Relaxed structures from a DFT study of these cases:
- Ru in place of one Ni atom in the top plane of the ferromagnetic Ni(111) surface
- Ru in place of one Ni atom 2.0 Å below the ferromagnetic Ni(111) surface
- Ru in place of one Ni atom 4.0 Å below the ferromagnetic Ni(111) surface

They can include metastable forms, forms that only their symmetry keeps from distorting, and reference structures, such as a clean host or a free molecule. Many lattices were held, and may come from another functional. Learned potentials proposed many of the starting structures, and made any amorphous part.

A slab (53 Ni and 1 Ru atoms, net moment 33.6 μB), relaxed in rev-vdW-DF2 with the first 18 atoms held:
54
Lattice="7.4071 0 0 -3.7035 6.4147 0 0 0 23.6" pbc="T T F"
Ni 0 1.425 5.5
Ni 2.469 1.425 5.5
Ni 4.938 1.425 5.5
Ni -1.234 3.564 5.5
Ni 1.234 3.564 5.5
Ni 3.703 3.564 5.5
Ni -2.469 5.702 5.5
Ni 0 5.702 5.5
Ni 2.469 5.702 5.5
Ni 1.234 0.713 7.516
Ni 3.704 0.713 7.516
Ni 6.172 0.713 7.516
Ni 0 2.851 7.516
Ni 2.469 2.851 7.516
Ni 4.938 2.851 7.516
Ni -1.234 4.989 7.516
Ni 1.234 4.989 7.516
Ni 3.704 4.989 7.516
Ni 0 0.001 9.533
Ni 2.469 0 9.534
Ni 4.937 0.001 9.532
Ni -1.235 2.139 9.534
Ni 1.234 2.138 9.532
Ni 3.703 2.138 9.532
Ni -2.468 4.277 9.532
Ni -0.001 4.277 9.532
Ni 2.469 4.277 9.519
Ni 1.238 3.566 11.537
Ni 3.7 3.566 11.537
Ni 2.468 5.698 11.537
Ni 0 1.426 11.553
Ni 2.469 1.425 11.553
Ni 4.937 1.426 11.553
Ni -1.235 3.565 11.553
Ni -2.468 5.703 11.553
Ni -0.001 5.703 11.553
Ni 1.237 0.712 13.576
Ni 3.7 0.712 13.577
Ni 6.172 0.705 13.569
Ni 0.007 2.857 13.569
Ni 2.468 2.854 13.558
Ni 4.929 2.857 13.569
Ni -1.235 4.993 13.577
Ni 1.236 4.989 13.559
Ni 3.701 4.989 13.559
Ni 2.468 0.001 15.575
Ru -1.235 2.14 15.611
Ni 1.248 2.138 15.578
Ni 3.688 2.138 15.578
Ni -2.476 4.291 15.578
Ni 0.005 4.291 15.579
Ni 2.468 4.278 15.555
Ni -3.696 6.404 15.578
Ni 1.225 6.404 15.578

A slab (53 Ni and 1 Ru atoms, net moment 33.3 μB), relaxed in rev-vdW-DF2 with the first 18 atoms held:
54
Lattice="7.4071 0 0 -3.7035 6.4147 0 0 0 23.6" pbc="T T F"
Ni 0 1.425 5.5
Ni 2.469 1.425 5.5
Ni 4.938 1.425 5.5
Ni -1.234 3.564 5.5
Ni 1.234 3.564 5.5
Ni 3.703 3.564 5.5
Ni -2.469 5.702 5.5
Ni 0 5.702 5.5
Ni 2.469 5.702 5.5
Ni 1.234 0.713 7.516
Ni 3.704 0.713 7.516
Ni 6.172 0.713 7.516
Ni 0 2.851 7.516
Ni 2.469 2.851 7.516
Ni 4.938 2.851 7.516
Ni -1.234 4.989 7.516
Ni 1.234 4.989 7.516
Ni 3.704 4.989 7.516
Ni 0 0 9.533
Ni 2.469 0.001 9.534
Ni 4.937 0 9.533
Ni -1.235 2.139 9.533
Ni 1.239 2.141 9.527
Ni 3.698 2.141 9.527
Ni 0 4.276 9.533
Ni 2.469 4.271 9.527
Ni 4.937 4.276 9.534
Ni 0.005 1.43 11.547
Ni 4.931 1.43 11.546
Ni 2.468 5.695 11.546
Ni 2.468 1.427 11.553
Ni -1.235 3.569 11.553
Ni 1.234 3.564 11.553
Ni 3.702 3.564 11.553
Ni -2.466 5.7 11.553
Ni -0.005 5.7 11.553
Ni 1.245 0.714 13.579
Ni 3.69 0.714 13.579
Ru 6.171 0.713 13.63
Ni 0.004 2.862 13.579
Ni 2.467 2.852 13.581
Ni 4.931 2.862 13.579
Ni -1.236 4.99 13.577
Ni 1.227 4.98 13.579
Ni 3.708 4.98 13.579
Ni 1.235 2.141 15.584
Ni 3.699 2.141 15.584
Ni -1.237 2.16 15.634
Ni -2.467 4.28 15.579
Ni -0.006 4.28 15.579
Ni 2.467 4.275 15.584
Ni -3.687 6.405 15.634
Ni -1.236 6.411 15.579
Ni 1.214 6.405 15.634

A slab (53 Ni and 1 Ru atoms, net moment 33.2 μB), relaxed in rev-vdW-DF2 with the first 18 atoms held:
54
Lattice="7.4071 0 0 -3.7035 6.4147 0 0 0 23.6" pbc="T T F"
Ni 0 1.425 5.5
Ni 2.469 1.425 5.5
Ni 4.938 1.425 5.5
Ni -1.234 3.564 5.5
Ni 1.234 3.564 5.5
Ni 3.703 3.564 5.5
Ni -2.469 5.702 5.5
Ni 0 5.702 5.5
Ni 2.469 5.702 5.5
Ni 1.234 0.713 7.516
Ni 3.704 0.713 7.516
Ni 6.172 0.713 7.516
Ni 0 2.851 7.516
Ni 2.469 2.851 7.516
Ni 4.938 2.851 7.516
Ni -1.234 4.989 7.516
Ni 1.234 4.989 7.516
Ni 3.704 4.989 7.516
Ni -1.224 2.145 9.526
Ni 1.234 2.138 9.54
Ni 3.692 2.145 9.526
Ni -2.469 4.282 9.539
Ni 0 4.276 9.54
Ni 2.469 4.276 9.54
Ni -3.699 6.412 9.539
Ni -1.24 6.412 9.539
Ni 1.234 6.402 9.526
Ni 0.011 1.425 11.576
Ni 2.456 1.425 11.576
Ru 4.937 1.425 11.577
Ni -1.229 3.574 11.576
Ni 1.234 3.564 11.573
Ni 3.697 3.575 11.576
Ni -2.47 5.702 11.579
Ni -0.007 5.691 11.576
Ni 2.475 5.691 11.576
Ni 1.234 0.712 13.612
Ni 3.689 0.705 13.622
Ni 6.185 0.705 13.622
Ni 0.004 2.854 13.606
Ni 2.464 2.854 13.606
Ni 4.937 2.867 13.622
Ni -1.236 4.99 13.611
Ni 1.234 4.983 13.606
Ni 3.704 4.99 13.611
Ni -1.233 2.14 15.609
Ni 1.234 2.137 15.605
Ni 3.701 2.139 15.609
Ni -2.469 4.281 15.624
Ni -0.001 4.277 15.605
Ni 2.47 4.277 15.605
Ni -3.699 6.412 15.623
Ni -1.239 6.412 15.624
Ni 1.234 6.412 15.609
